Relaxed structures from a DFT study of an O vacancy in amorphous In-Ga-Zn oxide (In:Ga:Zn = 5:1:6)

They can include metastable forms and reference structures, such as a clean host or a free molecule. Learned potentials proposed many of the starting structures, and made any amorphous part.

A periodic cell (Ga6In30O89Zn36, charge +2), relaxed in r2SCAN:
161
Lattice="12.7547 0 0 0 12.7547 0 0 0 12.7547" pbc="T T T"
In 1.384 11.586 0.009
O 10.007 4.118 0.109
Zn 12.477 8.429 0.088
Zn 4.869 10.152 0.15
O 7.217 0.788 0.297
O 2.072 0.997 0.262
In 8.721 2.382 0.323
Zn 10.217 6.114 0.293
O 0.981 4.234 0.558
Zn 9.794 9.409 0.55
O 6.914 3.44 0.656
In 11.8 3.481 0.853
O 3.325 11.222 1.05
In 6.527 5.329 1.34
Zn 3.497 6.102 1.439
O 7.051 7.432 1.449
O 9.252 11.152 1.399
O 6.317 10.203 1.487
O 4.652 1.197 1.63
O 10.015 7.649 1.575
O 0.128 12.052 1.687
O 0.498 8.016 1.772
O 3.651 8.168 1.757
In 10.575 0.311 1.916
In 1.228 1.199 2.155
O 12.034 1.922 2.176
In 6.64 0.918 2.296
O 8.816 1.666 2.414
Zn 1.149 4.749 2.43
O 4.774 4.992 2.424
O 11.928 5.108 2.467
In 5.52 8.617 2.596
Zn 7.975 10.435 2.695
In 4.279 2.962 2.817
O 8.002 5.077 2.847
O 2.114 2.947 2.867
Ga 3.175 11.2 2.876
In 11.659 7.463 2.967
O 2.449 5.927 3.119
In 8.493 7.085 3.06
In 1.98 7.975 3.296
O 2.46 0.071 3.537
In 12.64 11.008 3.451
O 6.188 2.467 3.641
O 1.846 10.096 3.624
O 7.236 12.046 3.565
In 8.188 3.218 3.797
O 4.536 10.395 3.85
O 10.679 12.277 3.787
O 11.386 9.457 3.873
O 5.979 7.117 3.984
O 8.215 8.995 4.026
Ga 11.294 4.759 4.186
O 10.263 6.451 4.271
Zn 8.761 0.054 4.515
In 4.237 5.854 4.51
O 10.07 3.546 4.639
O 0.337 7.353 4.586
Zn 1.664 3.414 4.726
O 3.664 3.839 4.888
Zn 5.995 11.226 4.87
O 3.301 7.738 4.995
Zn 9.732 9.884 4.99
O 0.131 4.447 5.127
Ga 1.892 0.111 5.3
O 0.281 11.934 5.359
O 8.334 1.712 5.457
Zn 12.492 8.907 5.573
In 3.346 9.669 5.672
Zn 11.177 12.527 5.65
In 6.499 7.745 5.872
O 1.803 1.824 5.993
O 9.359 11.562 5.978
Zn 0.508 6.12 6.1
Zn 10.035 7.025 6.149
O 5.617 9.604 6.173
Zn 9.999 2.442 6.255
O 2.968 11.705 6.325
O 6.215 12.462 6.314
O 10.707 8.861 6.367
Zn 3.601 2.821 6.509
O 5.067 6.319 6.636
O 1.302 9.413 6.591
In 6.705 1.751 6.817
O 6.556 3.799 6.84
O 8.162 6.872 6.776
O 11.276 1.169 6.91
O 11.499 6.159 7.042
Zn 8.144 4.846 7.216
Zn 7.975 11.841 7.284
Zn 4.49 12.438 7.282
Zn 0.332 1.895 7.413
Zn 1.176 11.188 7.434
O 9.677 3.792 7.599
O 1.696 6.515 7.629
Zn 3.542 7.114 7.58
O 4.625 1.585 7.681
Ga 11.222 4.666 7.999
O 3.425 3.873 8.099
Zn 10.883 9.019 8.21
Zn 5.766 9.793 8.157
O 0.607 0.093 8.286
O 0.045 3.653 8.266
In 5.444 4.905 8.281
Zn 1.091 8.312 8.27
O 3.995 8.86 8.426
O 7.564 0.732 8.483
Zn 11.329 12.66 8.522
O 7.466 10.559 8.614
Zn 1.825 4.808 8.663
Zn 7.985 7.258 8.87
O 4.774 11.424 8.897
O 7.532 5.371 9.066
O 10.827 10.843 9.117
O 1.407 10.21 9.176
Ga 4.033 2.363 9.347
O 4.148 6.237 9.427
O 9.574 8.189 9.417
O 12.295 8.27 9.396
O 10.719 1.211 9.803
O 10.885 5.045 9.847
Zn 8.825 1.163 9.923
In 6.34 12.337 9.941
Zn 1.544 0.235 9.984
O 2.374 1.971 10.035
O 5.193 3.725 10.023
O 6.712 8.207 9.986
In 3.31 10.333 9.973
Zn 4.859 7.88 10.072
In 8.928 10.122 10.098
Zn 12.419 3.779 10.247
Zn 11.011 7.092 10.379
In 8.888 4.614 10.531
In 12.446 10.177 10.467
O 1.49 4.658 10.592
O 5.057 1.188 10.7
O 8.321 12.095 10.778
O 8.135 2.72 10.966
O 2.784 11.973 11.144
O 12.741 12.261 11.22
In 4.022 5.261 11.274
Ga 11.543 0.92 11.396
O 4.104 9.05 11.478
O 12.508 2.496 11.677
In 5.973 2.77 11.734
O 8.872 6.368 11.65
In 1.966 2.866 11.937
O 11.131 9.501 11.945
O 5.647 11.581 11.866
In 7.23 7.625 11.99
O 8.228 9.512 12.043
Zn 0.88 5.813 12.082
O 11.919 6.65 12.1
O 1.212 9.578 12.106
O 5.739 6.085 12.226
O 3.934 3.504 12.431
In 4.134 0.278 12.529
O 2.69 6.469 12.476
O 10.306 0.971 12.74
Zn 2.674 8.42 12.712
In 7.648 11.517 12.723

A periodic cell (Ga6In30O89Zn36, charge +2), relaxed in HSE06:
161
Lattice="12.7547 0 0 0 12.7547 0 0 0 12.7547" pbc="T T T"
In 1.394 11.578 0.002
O 10.034 4.1 0.139
Zn 12.497 8.421 0.086
O 2.081 1.011 0.25
Zn 4.868 10.18 0.16
O 7.247 0.794 0.305
In 8.73 2.397 0.315
Zn 10.251 6.104 0.285
Zn 9.806 9.43 0.546
O 6.932 3.462 0.625
O 0.986 4.218 0.554
In 11.818 3.462 0.856
O 3.322 11.24 1.054
In 6.529 5.318 1.366
Zn 3.501 6.109 1.433
O 9.232 11.161 1.393
O 7.066 7.412 1.464
O 6.306 10.161 1.497
O 4.668 1.23 1.61
O 10.038 7.647 1.575
O 0.182 12.042 1.69
O 0.492 8.008 1.783
O 3.65 8.166 1.759
In 10.552 0.349 1.932
In 1.25 1.193 2.138
O 12.058 1.901 2.16
In 6.644 0.939 2.28
O 8.817 1.694 2.404
Zn 1.147 4.741 2.43
O 4.768 4.982 2.417
O 11.93 5.094 2.458
In 5.517 8.587 2.586
Zn 7.95 10.441 2.683
In 4.282 2.968 2.826
O 2.125 2.934 2.869
O 7.984 5.091 2.881
Ga 3.163 11.201 2.872
In 8.523 7.087 3.04
In 11.662 7.477 2.979
O 2.449 5.927 3.107
In 1.972 7.966 3.287
In 12.646 11.017 3.435
O 2.463 0.072 3.535
O 7.213 12.063 3.547
O 6.198 2.484 3.608
O 1.846 10.089 3.627
In 8.193 3.223 3.791
O 4.519 10.408 3.849
O 10.66 12.285 3.77
O 11.407 9.474 3.874
O 5.931 7.119 3.993
O 8.233 8.986 3.994
Ga 11.299 4.754 4.172
O 10.275 6.449 4.261
Zn 8.728 0.051 4.526
In 4.206 5.86 4.506
O 10.077 3.537 4.614
O 0.337 7.362 4.586
Zn 1.665 3.394 4.725
O 3.665 3.849 4.89
Zn 5.969 11.244 4.857
O 3.284 7.743 4.979
Zn 9.732 9.875 4.986
O 0.142 4.456 5.101
Ga 1.89 0.109 5.292
O 0.278 11.946 5.324
O 8.315 1.722 5.457
Zn 12.497 8.918 5.571
In 3.315 9.676 5.618
Zn 11.173 12.526 5.627
In 6.462 7.721 5.872
O 1.805 1.817 5.992
O 9.343 11.558 5.967
Zn 0.498 6.122 6.1
Zn 10.03 7.027 6.142
Zn 9.995 2.443 6.24
O 5.59 9.581 6.16
O 2.965 11.705 6.316
O 6.206 12.463 6.314
O 10.71 8.86 6.369
Zn 3.601 2.836 6.52
O 5.048 6.31 6.645
O 1.307 9.424 6.596
In 6.711 1.744 6.841
O 8.139 6.88 6.763
O 11.262 1.154 6.901
O 6.544 3.782 6.867
O 11.49 6.152 7.04
Zn 8.128 4.846 7.216
Zn 7.962 11.824 7.288
Zn 4.48 12.45 7.285
Zn 0.316 1.882 7.4
Zn 1.206 11.188 7.457
O 9.674 3.803 7.566
O 1.699 6.519 7.64
Zn 3.55 7.112 7.625
O 4.626 1.592 7.687
Ga 11.211 4.662 7.993
O 3.427 3.879 8.115
Zn 5.731 9.825 8.121
Zn 10.866 9.038 8.216
O 0.602 0.087 8.291
O 0.025 3.644 8.255
In 5.443 4.9 8.287
Zn 1.093 8.318 8.273
O 7.549 0.716 8.494
O 4.007 8.854 8.48
Zn 11.332 12.659 8.539
O 7.455 10.526 8.599
Zn 1.814 4.803 8.668
Zn 7.985 7.257 8.873
O 4.762 11.438 8.909
O 7.537 5.37 9.063
O 10.808 10.84 9.14
O 1.412 10.214 9.197
Ga 4.041 2.373 9.353
O 9.575 8.187 9.425
O 12.293 8.29 9.388
O 4.189 6.234 9.452
O 10.708 1.188 9.825
O 10.863 5.033 9.836
Zn 8.814 1.153 9.935
Zn 1.543 0.239 9.996
O 2.391 1.966 10.04
O 5.217 3.718 10.018
O 6.747 8.182 10.041
In 3.309 10.332 9.991
In 6.319 12.342 9.956
Zn 4.891 7.897 10.09
In 8.888 10.099 10.093
Zn 12.4 3.76 10.239
Zn 11.036 7.084 10.358
In 8.874 4.621 10.523
In 12.438 10.178 10.473
O 1.449 4.638 10.582
O 5.067 1.196 10.719
O 8.289 12.074 10.763
O 8.147 2.732 10.965
O 2.793 11.973 11.152
O 12.745 12.255 11.228
In 4.068 5.273 11.288
Ga 11.544 0.91 11.412
O 4.116 9.07 11.486
O 12.508 2.484 11.676
In 5.978 2.777 11.732
O 8.869 6.335 11.675
In 1.967 2.875 11.921
O 5.656 11.611 11.893
In 7.26 7.61 12.02
O 8.234 9.514 12.048
O 11.165 9.52 11.974
Zn 0.895 5.797 12.077
O 11.937 6.651 12.081
O 1.227 9.577 12.107
O 5.744 6.099 12.266
O 3.932 3.511 12.39
In 4.126 0.293 12.533
O 2.703 6.461 12.459
Zn 2.693 8.412 12.697
In 7.662 11.528 12.715
O 10.306 0.97 12.753

A periodic cell (Ga6In30O89Zn36, charge +2), relaxed in r2SCAN:
161
Lattice="12.7547 0 0 0 12.7547 0 0 0 12.7547" pbc="T T T"
O 10.301 1.004 0
Zn 2.623 8.431 0
In 1.381 11.581 0.035
O 10.013 4.13 0.092
Zn 12.432 8.422 0.107
Zn 4.845 10.155 0.179
O 7.177 0.848 0.292
O 2.063 0.97 0.285
In 8.706 2.417 0.322
Zn 10.201 6.117 0.291
O 6.926 3.56 0.544
O 0.976 4.234 0.566
Zn 9.78 9.432 0.568
In 11.792 3.483 0.867
O 3.328 11.225 1.083
In 6.476 5.387 1.293
O 7.02 7.441 1.426
O 9.222 11.167 1.401
Zn 3.445 6.136 1.453
O 6.295 10.186 1.509
O 4.648 1.209 1.613
O 9.997 7.657 1.564
O 0.073 12.085 1.676
O 0.495 7.927 1.753
O 3.631 8.183 1.764
In 10.574 0.35 1.929
In 1.223 1.183 2.187
O 12.035 1.945 2.211
In 6.619 0.913 2.313
O 8.793 1.694 2.399
Zn 1.137 4.762 2.444
O 4.743 5.011 2.383
O 11.91 5.097 2.471
In 5.472 8.639 2.663
Zn 7.945 10.434 2.698
In 4.263 2.981 2.787
O 7.971 5.081 2.803
O 2.105 2.949 2.862
Ga 3.163 11.16 2.927
In 8.47 7.079 3.047
In 11.646 7.454 2.966
O 2.428 5.945 3.148
In 1.963 8.011 3.336
In 12.591 11.024 3.439
O 1.742 10.105 3.483
O 2.469 0.058 3.561
O 6.173 2.497 3.609
O 7.21 12.045 3.575
In 8.166 3.24 3.789
O 10.651 12.292 3.79
O 11.355 9.453 3.864
O 4.511 10.349 3.923
O 5.976 7.092 3.987
O 8.2 8.985 4.006
Ga 11.282 4.748 4.19
O 10.245 6.443 4.258
Zn 8.737 0.045 4.531
In 4.202 5.864 4.53
O 0.313 7.351 4.596
Zn 1.659 3.392 4.729
O 10.036 3.564 4.661
O 3.656 3.837 4.887
Zn 5.983 11.189 4.903
O 3.329 7.784 4.973
Zn 9.702 9.865 4.99
O 0.124 4.431 5.122
Ga 1.904 0.071 5.324
O 8.307 1.715 5.448
O 0.267 11.93 5.357
Zn 12.46 8.916 5.563
Zn 11.164 12.515 5.659
In 6.501 7.695 5.885
O 1.804 1.803 5.995
In 3.454 9.562 6.006
O 9.348 11.548 5.978
Zn 0.494 6.109 6.098
Zn 10.028 7.003 6.138
Zn 9.972 2.431 6.259
O 5.758 9.581 6.264
O 6.215 12.449 6.325
O 10.674 8.844 6.37
O 2.964 11.671 6.371
Zn 3.603 2.805 6.507
O 1.242 9.401 6.604
O 5.044 6.295 6.657
In 6.696 1.732 6.834
O 8.167 6.83 6.784
O 11.265 1.168 6.909
O 6.545 3.779 6.875
O 11.481 6.127 7.037
Zn 8.135 4.825 7.24
Zn 7.959 11.808 7.285
Zn 4.507 12.386 7.321
Zn 0.332 1.877 7.404
Zn 1.145 11.171 7.438
O 9.659 3.76 7.633
O 1.671 6.476 7.637
O 4.605 1.551 7.686
Zn 3.534 7.052 7.687
Ga 11.206 4.642 8.006
O 3.416 3.855 8.105
O 3.827 8.939 8.146
Zn 10.872 9.005 8.21
O 0.605 0.084 8.291
O 0.034 3.632 8.283
In 5.436 4.893 8.306
Zn 1.073 8.293 8.259
Zn 5.85 9.617 8.32
O 7.567 0.725 8.49
Zn 11.337 12.668 8.528
Zn 1.789 4.761 8.645
O 7.513 10.597 8.685
Zn 7.972 7.267 8.865
O 4.825 11.331 8.912
O 7.513 5.383 9.088
O 10.857 10.842 9.115
O 1.394 10.208 9.193
Ga 4.017 2.329 9.346
O 9.552 8.197 9.436
O 12.282 8.262 9.397
O 4.135 6.257 9.455
O 10.73 1.213 9.811
O 6.596 8.267 9.84
Zn 8.834 1.174 9.912
O 10.882 5.036 9.854
In 3.316 10.286 9.93
In 6.372 12.294 9.94
Zn 1.547 0.196 9.993
O 5.151 3.712 10.043
O 2.364 1.944 10.056
In 9.006 10.174 10.127
Zn 12.414 3.766 10.259
Zn 11.002 7.085 10.367
In 8.878 4.608 10.535
Zn 4.907 7.666 10.467
In 12.455 10.166 10.483
O 1.532 4.646 10.608
O 5.053 1.149 10.679
O 8.355 12.13 10.822
O 8.136 2.714 10.951
O 2.788 11.927 11.148
O 12.737 12.256 11.237
In 3.896 5.176 11.26
Ga 11.538 0.912 11.411
O 4.054 9.06 11.491
O 8.843 6.37 11.649
O 12.505 2.494 11.691
In 5.966 2.717 11.724
O 11.092 9.503 11.933
O 5.66 11.566 11.885
In 1.943 2.824 11.966
In 7.269 7.679 11.989
O 8.213 9.538 12.03
Zn 0.854 5.808 12.095
O 5.63 6.265 12.094
O 11.897 6.647 12.09
O 1.165 9.576 12.144
In 4.125 0.252 12.529
O 3.92 3.462 12.458
O 2.659 6.477 12.476
In 7.638 11.559 12.74

A periodic cell (Ga6In30O89Zn36, charge +2), relaxed in HSE06:
161
Lattice="12.7547 0 0 0 12.7547 0 0 0 12.7547" pbc="T T T"
O 10.304 1.004 0.016
In 1.393 11.579 0.033
O 10.039 4.119 0.132
Zn 12.447 8.412 0.11
Zn 4.845 10.178 0.179
O 7.205 0.865 0.297
O 2.075 0.982 0.277
In 8.718 2.436 0.316
Zn 10.227 6.111 0.275
O 6.95 3.597 0.503
O 0.99 4.224 0.57
Zn 9.779 9.445 0.556
In 11.816 3.48 0.876
O 3.328 11.239 1.089
In 6.481 5.379 1.323
O 7.034 7.412 1.432
O 9.191 11.161 1.389
Zn 3.445 6.149 1.452
O 6.276 10.134 1.516
O 4.667 1.242 1.59
O 10.017 7.654 1.56
O 0.111 12.089 1.678
O 0.49 7.911 1.766
O 3.622 8.184 1.769
In 10.574 0.403 1.949
In 1.252 1.177 2.176
O 12.07 1.941 2.201
In 6.625 0.933 2.297
O 8.799 1.724 2.39
O 4.734 4.999 2.359
Zn 1.141 4.757 2.454
O 11.92 5.085 2.47
In 5.455 8.62 2.664
Zn 7.912 10.433 2.682
In 4.27 2.987 2.794
O 7.949 5.097 2.848
O 2.123 2.935 2.868
Ga 3.154 11.146 2.928
In 8.5 7.082 3.022
In 11.65 7.466 2.977
O 2.433 5.951 3.148
In 1.954 8.009 3.341
In 12.594 11.03 3.419
O 1.73 10.097 3.466
O 2.476 0.048 3.56
O 6.186 2.515 3.576
O 7.184 12.059 3.553
In 8.174 3.244 3.785
O 10.633 12.302 3.769
O 11.368 9.468 3.861
O 4.497 10.341 3.928
O 5.912 7.093 3.996
O 8.208 8.971 3.978
Ga 11.29 4.744 4.183
O 10.257 6.44 4.245
Zn 8.707 0.042 4.53
In 4.167 5.871 4.539
O 10.045 3.555 4.641
O 0.309 7.361 4.6
Zn 1.664 3.367 4.732
O 3.66 3.845 4.894
Zn 5.955 11.202 4.891
O 3.296 7.784 4.991
Zn 9.698 9.854 4.983
O 0.138 4.436 5.099
Ga 1.904 0.056 5.317
O 0.263 11.938 5.322
O 8.291 1.721 5.447
Zn 12.46 8.93 5.561
Zn 11.16 12.513 5.634
In 6.472 7.671 5.88
O 1.808 1.787 5.994
In 3.445 9.548 6.026
O 9.332 11.545 5.958
Zn 0.484 6.108 6.098
Zn 10.025 7.004 6.128
Zn 9.967 2.43 6.248
O 5.745 9.552 6.273
O 6.208 12.45 6.321
O 10.671 8.843 6.371
O 2.964 11.663 6.372
Zn 3.602 2.808 6.519
O 1.232 9.413 6.62
O 5.032 6.283 6.665
O 8.149 6.831 6.763
O 11.252 1.151 6.901
In 6.701 1.725 6.853
O 6.532 3.76 6.898
O 11.469 6.114 7.029
Zn 8.118 4.824 7.235
Zn 7.949 11.801 7.279
Zn 4.507 12.384 7.331
Zn 0.317 1.864 7.391
Zn 1.165 11.171 7.466
O 9.654 3.769 7.607
O 1.666 6.472 7.648
O 4.609 1.549 7.695
Zn 3.532 7.042 7.71
Ga 11.196 4.638 8.004
O 3.418 3.851 8.119
O 3.796 8.94 8.153
Zn 10.861 9.021 8.214
O 0.601 0.083 8.299
O 0.016 3.623 8.277
In 5.431 4.886 8.309
Zn 1.079 8.297 8.266
Zn 5.846 9.614 8.324
O 7.557 0.72 8.498
Zn 11.341 12.671 8.547
Zn 1.783 4.754 8.652
O 7.51 10.601 8.685
Zn 7.969 7.273 8.853
O 4.824 11.328 8.927
O 7.511 5.387 9.079
O 10.844 10.84 9.138
O 1.394 10.221 9.224
Ga 4.028 2.332 9.354
O 9.548 8.199 9.438
O 12.282 8.282 9.391
O 4.15 6.248 9.471
O 10.725 1.196 9.836
O 10.861 5.027 9.845
O 6.597 8.268 9.828
Zn 8.827 1.173 9.922
In 3.313 10.292 9.94
In 6.366 12.293 9.947
Zn 1.544 0.201 10.009
O 5.172 3.707 10.038
O 2.385 1.936 10.068
In 8.984 10.166 10.118
Zn 12.4 3.755 10.255
Zn 11.021 7.085 10.35
In 8.86 4.621 10.516
Zn 4.924 7.665 10.485
In 12.448 10.167 10.495
O 1.505 4.628 10.604
O 5.071 1.155 10.694
O 8.339 12.12 10.813
O 8.153 2.731 10.95
O 2.799 11.928 11.159
In 3.928 5.183 11.268
O 12.741 12.254 11.25
Ga 11.542 0.91 11.43
O 4.061 9.077 11.484
O 12.508 2.49 11.696
In 5.976 2.725 11.721
O 8.838 6.348 11.658
O 5.677 11.594 11.909
In 1.948 2.832 11.955
In 7.29 7.667 12.005
O 8.206 9.532 12.016
O 11.114 9.507 11.954
Zn 0.871 5.794 12.095
O 5.635 6.296 12.094
O 11.914 6.645 12.072
O 1.173 9.582 12.155
O 3.923 3.467 12.419
In 4.124 0.265 12.53
O 2.674 6.474 12.461
Zn 2.638 8.431 12.742
In 7.656 11.579 12.729

A periodic cell (Ga6In30O89Zn36, charge +2), relaxed in r2SCAN:
161
Lattice="12.7547 0 0 0 12.7547 0 0 0 12.7547" pbc="T T T"
O 7.139 3.973 0.023
O 7.219 1.088 0.086
Zn 12.491 8.448 0.096
In 1.345 11.586 0.056
In 8.826 2.474 0.199
Zn 5.075 10.111 0.208
O 2.049 0.999 0.295
O 0.9 4.359 0.439
Zn 10.354 6.099 0.487
Zn 9.895 9.652 0.734
In 11.809 3.457 0.774
O 3.324 11.259 0.97
Zn 3.121 5.071 1.287
O 6.942 6.969 1.252
O 4.741 1.137 1.599
O 9.883 7.785 1.613
O 9.066 11.259 1.584
O 12.688 12.026 1.62
In 6.498 4.844 1.736
Zn 0.494 5.783 1.748
O 6.155 9.603 1.708
O 0.314 7.752 1.796
O 3.416 8.613 1.789
In 10.601 0.253 1.966
In 6.735 1.073 2.127
O 11.951 1.947 2.097
In 1.129 1.227 2.183
O 11.454 5.16 2.17
O 8.816 1.768 2.254
O 4.709 5.636 2.398
In 5.273 7.828 2.447
Ga 3.27 10.419 2.569
O 2.265 2.885 2.7
O 8.303 4.987 2.753
O 2.067 5.73 2.841
Zn 7.56 10.391 2.8
O 6.29 3 3.044
In 8.418 7.053 3.057
In 4.212 2.477 3.219
In 11.466 7.871 3.15
In 1.943 7.792 3.29
O 7.114 12.239 3.449
O 1.767 9.914 3.549
O 11.192 9.845 3.578
In 0.05 11.215 3.608
O 1.575 12.704 3.731
In 8.385 3.197 3.791
O 4.419 10.658 3.945
Ga 11.246 4.873 4.036
O 10.636 12.612 3.955
Zn 1.722 4.142 4.06
O 6.412 6.859 4.059
O 8.171 8.964 4.128
O 10.242 6.532 4.282
O 3.746 7.745 4.427
Zn 8.709 0.012 4.513
O 10.235 3.513 4.612
O 0.281 7.599 4.641
Zn 5.47 12.135 4.566
O 4.258 0.998 4.689
In 4.579 5.808 4.701
O 3.664 3.975 4.829
O 0.122 4.714 4.894
Zn 9.739 9.901 4.937
Ga 2.551 0.405 5.187
O 8.25 1.754 5.38
In 3.49 9.64 5.557
Zn 12.697 9.191 5.723
In 6.72 7.927 5.806
O 12.671 11.171 5.787
Zn 11.076 12.245 5.838
O 1.842 1.868 6.046
O 9.197 11.486 5.965
Zn 0.457 6.244 6.086
Zn 10.054 2.368 6.185
Zn 10.059 7.069 6.191
O 10.798 8.886 6.295
O 5.51 9.477 6.292
O 2.964 11.724 6.337
O 6.187 12.453 6.343
Zn 3.45 2.878 6.463
O 1.729 9.188 6.635
O 5.114 6.419 6.707
In 6.655 1.743 6.843
O 6.558 3.814 6.836
O 11.241 1.065 6.918
O 8.209 6.9 6.873
O 11.518 6.206 7.096
Zn 0.347 1.783 7.233
Zn 7.803 11.714 7.246
Zn 8.165 4.846 7.261
Zn 1.268 11.204 7.327
Zn 4.456 12.447 7.344
O 9.703 3.768 7.478
O 1.734 6.457 7.622
O 4.611 1.606 7.71
Zn 3.582 7.117 7.762
Ga 11.206 4.675 7.965
O 3.435 3.917 8.094
O 12.728 3.547 8.219
Zn 10.921 9.012 8.163
Zn 5.643 9.825 8.165
O 0.635 0.095 8.308
In 5.473 4.895 8.291
Zn 1.14 8.282 8.303
O 7.552 0.698 8.456
Zn 1.667 4.655 8.521
Zn 11.432 12.64 8.563
O 4.036 8.803 8.697
O 7.367 10.513 8.715
Zn 8.002 7.228 8.959
O 4.725 11.44 8.976
O 7.559 5.33 9.13
O 1.377 10.215 9.135
O 10.841 10.844 9.132
Ga 3.994 2.348 9.314
O 9.586 8.24 9.38
O 12.296 8.232 9.402
O 4.371 6.283 9.502
Zn 8.926 1.182 9.718
O 10.855 1.322 9.832
O 10.875 4.927 9.818
Zn 1.574 0.21 9.966
Zn 11.928 3.17 10.008
In 3.249 10.295 10.046
In 6.356 12.295 9.962
O 2.389 1.961 10.095
O 5.1 3.714 10.08
In 8.967 10.15 10.087
Zn 5.016 7.939 10.238
Zn 10.946 7.07 10.418
O 6.873 8.008 10.354
O 1.684 4.639 10.486
In 12.46 10.134 10.471
O 5.046 1.145 10.712
In 8.914 4.667 10.666
O 8.416 12.174 10.674
O 8.264 2.683 10.779
In 3.679 5.156 11.049
O 2.772 11.971 11.167
O 12.75 12.201 11.207
Ga 11.529 0.776 11.486
In 6.19 2.67 11.527
O 4.173 9.09 11.573
O 12.493 2.392 11.688
Zn 0.845 5.816 11.737
O 9.187 6.499 11.657
In 1.89 2.834 11.955
O 5.848 11.626 12.046
O 11.97 6.683 12.092
O 1.234 9.553 12.116
O 11.173 9.61 12.063
O 8.366 9.728 12.112
In 7.658 7.775 12.243
O 2.677 6.449 12.458
In 4.124 0.231 12.556
O 3.753 3.781 12.635
O 10.083 4.098 12.619
O 10.19 0.767 12.716
Zn 2.709 8.358 12.688
In 7.92 11.809 12.658

A periodic cell (Ga6In30O89Zn36, charge +2), relaxed in HSE06:
161
Lattice="12.7547 0 0 0 12.7547 0 0 0 12.7547" pbc="T T T"
O 7.238 1.073 0.084
O 7.122 3.937 0.056
Zn 12.502 8.444 0.103
In 1.355 11.586 0.064
In 8.826 2.468 0.198
Zn 5.064 10.129 0.203
O 2.051 0.996 0.303
O 0.886 4.354 0.434
Zn 10.373 6.101 0.485
Zn 9.891 9.653 0.713
In 11.808 3.45 0.764
O 3.331 11.255 0.986
O 6.973 6.965 1.236
Zn 3.135 5.115 1.26
O 4.754 1.154 1.574
O 9.892 7.788 1.619
O 9.053 11.257 1.557
O 12.697 12.02 1.624
In 6.507 4.841 1.747
O 6.149 9.6 1.696
Zn 0.486 5.768 1.762
O 0.303 7.737 1.811
O 3.435 8.59 1.808
In 10.609 0.262 1.958
In 6.737 1.087 2.11
O 11.967 1.938 2.068
In 1.133 1.222 2.184
O 8.805 1.79 2.243
O 11.447 5.139 2.161
O 4.727 5.659 2.374
In 5.304 7.817 2.398
Ga 3.287 10.392 2.572
O 2.274 2.857 2.717
O 8.257 5.01 2.821
O 2.077 5.735 2.824
Zn 7.558 10.393 2.786
O 6.282 2.996 3.038
In 8.422 7.069 3.057
In 4.217 2.466 3.212
In 11.464 7.886 3.156
In 1.931 7.786 3.297
O 7.094 12.25 3.423
O 1.763 9.907 3.514
O 11.219 9.848 3.605
In 0.076 11.204 3.595
O 1.556 12.717 3.739
In 8.384 3.191 3.787
O 10.584 12.629 3.928
Zn 1.735 4.144 4.046
Ga 11.243 4.875 4.027
O 6.371 6.902 4.048
O 4.405 10.643 3.966
O 8.183 8.961 4.102
O 10.252 6.539 4.27
Zn 8.675 0.02 4.512
O 3.665 7.725 4.497
O 10.233 3.512 4.589
O 0.275 7.613 4.641
Zn 5.463 12.137 4.557
O 4.25 0.993 4.669
In 4.553 5.831 4.685
O 3.684 3.988 4.818
O 0.127 4.731 4.865
Zn 9.733 9.9 4.945
Ga 2.55 0.407 5.182
O 8.235 1.77 5.381
In 3.48 9.633 5.569
Zn 12.677 9.211 5.711
In 6.69 7.887 5.825
O 12.667 11.191 5.764
Zn 11.073 12.27 5.789
O 9.188 11.495 5.955
O 1.857 1.867 6.052
Zn 0.446 6.251 6.079
Zn 10.057 2.375 6.172
Zn 10.06 7.072 6.184
O 10.788 8.888 6.31
O 5.494 9.436 6.306
O 2.968 11.731 6.332
O 6.186 12.459 6.339
Zn 3.458 2.887 6.46
O 1.711 9.223 6.642
O 5.121 6.389 6.701
O 11.244 1.063 6.905
In 6.662 1.733 6.86
O 6.562 3.792 6.883
O 8.2 6.9 6.867
O 11.514 6.2 7.092
Zn 0.35 1.777 7.224
Zn 7.799 11.71 7.244
Zn 8.164 4.838 7.278
Zn 1.267 11.212 7.321
Zn 4.456 12.454 7.344
O 9.717 3.779 7.457
O 1.738 6.471 7.624
O 4.617 1.608 7.72
Zn 3.599 7.1 7.767
Ga 11.212 4.674 7.964
O 3.442 3.911 8.101
O 12.731 3.55 8.212
Zn 10.911 9.03 8.178
Zn 5.631 9.829 8.167
O 0.641 0.096 8.317
In 5.478 4.879 8.305
Zn 1.149 8.296 8.31
O 7.545 0.693 8.467
Zn 1.671 4.663 8.518
Zn 11.44 12.65 8.562
O 4.03 8.793 8.717
O 7.363 10.511 8.718
Zn 8.001 7.224 8.972
O 4.724 11.441 8.981
O 7.576 5.324 9.143
O 1.386 10.225 9.161
O 10.838 10.853 9.151
Ga 3.998 2.348 9.318
O 9.574 8.253 9.393
O 12.296 8.256 9.403
O 4.385 6.262 9.508
Zn 8.917 1.178 9.742
O 10.851 1.312 9.843
O 10.877 4.908 9.812
Zn 1.575 0.212 9.982
Zn 11.933 3.16 9.999
In 6.349 12.295 9.963
O 2.412 1.953 10.124
O 5.103 3.703 10.09
In 8.962 10.163 10.078
In 3.254 10.3 10.051
Zn 5 7.929 10.254
Zn 10.95 7.103 10.431
O 6.856 7.972 10.371
O 1.684 4.632 10.481
In 12.463 10.141 10.479
O 5.064 1.144 10.727
In 8.939 4.664 10.66
O 8.399 12.167 10.677
O 8.265 2.697 10.788
In 3.665 5.138 11.034
O 2.781 11.965 11.182
O 0.001 12.199 11.223
Ga 11.54 0.779 11.491
In 6.205 2.665 11.522
O 4.165 9.099 11.573
O 12.504 2.39 11.681
Zn 0.854 5.806 11.739
O 9.197 6.483 11.657
In 1.891 2.83 11.968
O 5.849 11.632 12.041
O 11.981 6.684 12.087
O 1.234 9.561 12.142
O 11.187 9.601 12.062
O 8.367 9.718 12.089
In 7.682 7.764 12.227
O 2.685 6.457 12.432
In 4.124 0.231 12.557
O 3.727 3.795 12.626
O 10.082 4.08 12.622
In 7.908 11.797 12.649
O 10.207 0.78 12.723
Zn 2.716 8.364 12.697
